Relaxed structures from a DFT study of perovskite SrTiO3 with 1 Mg for Ti and 1 W for Ti in 4 formula units; lowest arrangement found, stress-free

They can include metastable forms, forms that only their symmetry keeps from distorting, and reference structures, such as a clean host or a free molecule. Many lattices were held, and may come from another functional. Learned potentials proposed many of the starting structures, and made any amorphous part.

A crystal, started in the perovskite structure (MgSr4Ti2WO12), relaxed in PBEsol with the lattice free:
{"group": "P-1", "cell": {"a": 5.527, "b": 5.53, "c": 7.886, "alpha": 89.83, "beta": 89.91, "gamma": 89.92}, "sites": [["Mg", "1f", 0.5, 0, 0.5], ["O", "2i", 0.0118, 0.4832, 0.747], ["O", "2i", 0.1969, 0.2188, 0.4868], ["O", "2i", 0.2295, 0.7617, 0.9983], ["O", "2i", 0.2615, 0.2703, 0.0134], ["O", "2i", 0.2817, 0.6966, 0.5011], ["O", "2i", 0.4869, 0.0163, 0.76], ["Sr", "2i", 0.004, 0.0014, 0.7575], ["Sr", "2i", 0.4995, 0.5018, 0.2433], ["Ti", "1c", 0, 0.5, 0], ["Ti", "1d", 0.5, 0, 0], ["W", "1g", 0, 0.5, 0.5]]}

A crystal, started in the perovskite structure (MgSr4Ti2WO12), relaxed in r2SCAN+rVV10 with the lattice free:
{"group": "P-1", "cell": {"a": 5.528, "b": 5.529, "c": 7.898, "alpha": 89.99, "beta": 89.98, "gamma": 90.0}, "sites": [["Mg", "1f", 0.5, 0, 0.5], ["O", "2i", 0, 0.4977, 0.7467], ["O", "2i", 0.2008, 0.222, 0.4988], ["O", "2i", 0.2288, 0.7623, 0.999], ["O", "2i", 0.2623, 0.2712, 0.0011], ["O", "2i", 0.278, 0.7008, 0.5009], ["O", "2i", 0.4999, 0.0023, 0.7596], ["Sr", "2i", 0.0002, 0.0001, 0.7562], ["Sr", "2i", 0.4999, 0.5003, 0.2438], ["Ti", "1c", 0, 0.5, 0], ["Ti", "1d", 0.5, 0, 0], ["W", "1g", 0, 0.5, 0.5]]}

A crystal, started in the perovskite structure (MgSr4Ti2WO12), relaxed in LDA with the lattice free:
{"group": "P-1", "cell": {"a": 5.464, "b": 5.465, "c": 7.837, "alpha": 90.01, "beta": 90.05, "gamma": 90.0}, "sites": [["Mg", "1g", 0, 0.5, 0.5], ["O", "2i", 0.0008, 0.5041, 0.2407], ["O", "2i", 0.2135, 0.8062, 0.502], ["O", "2i", 0.2312, 0.2229, 0.0015], ["O", "2i", 0.2771, 0.7312, 0.9979], ["O", "2i", 0.3061, 0.2864, 0.4985], ["O", "2i", 0.4991, 0.9961, 0.2525], ["Sr", "2i", 0.0002, 0.9991, 0.2431], ["Sr", "2i", 0.4999, 0.4998, 0.7569], ["Ti", "1c", 0, 0.5, 0], ["Ti", "1d", 0.5, 0, 0], ["W", "1f", 0.5, 0, 0.5]]}
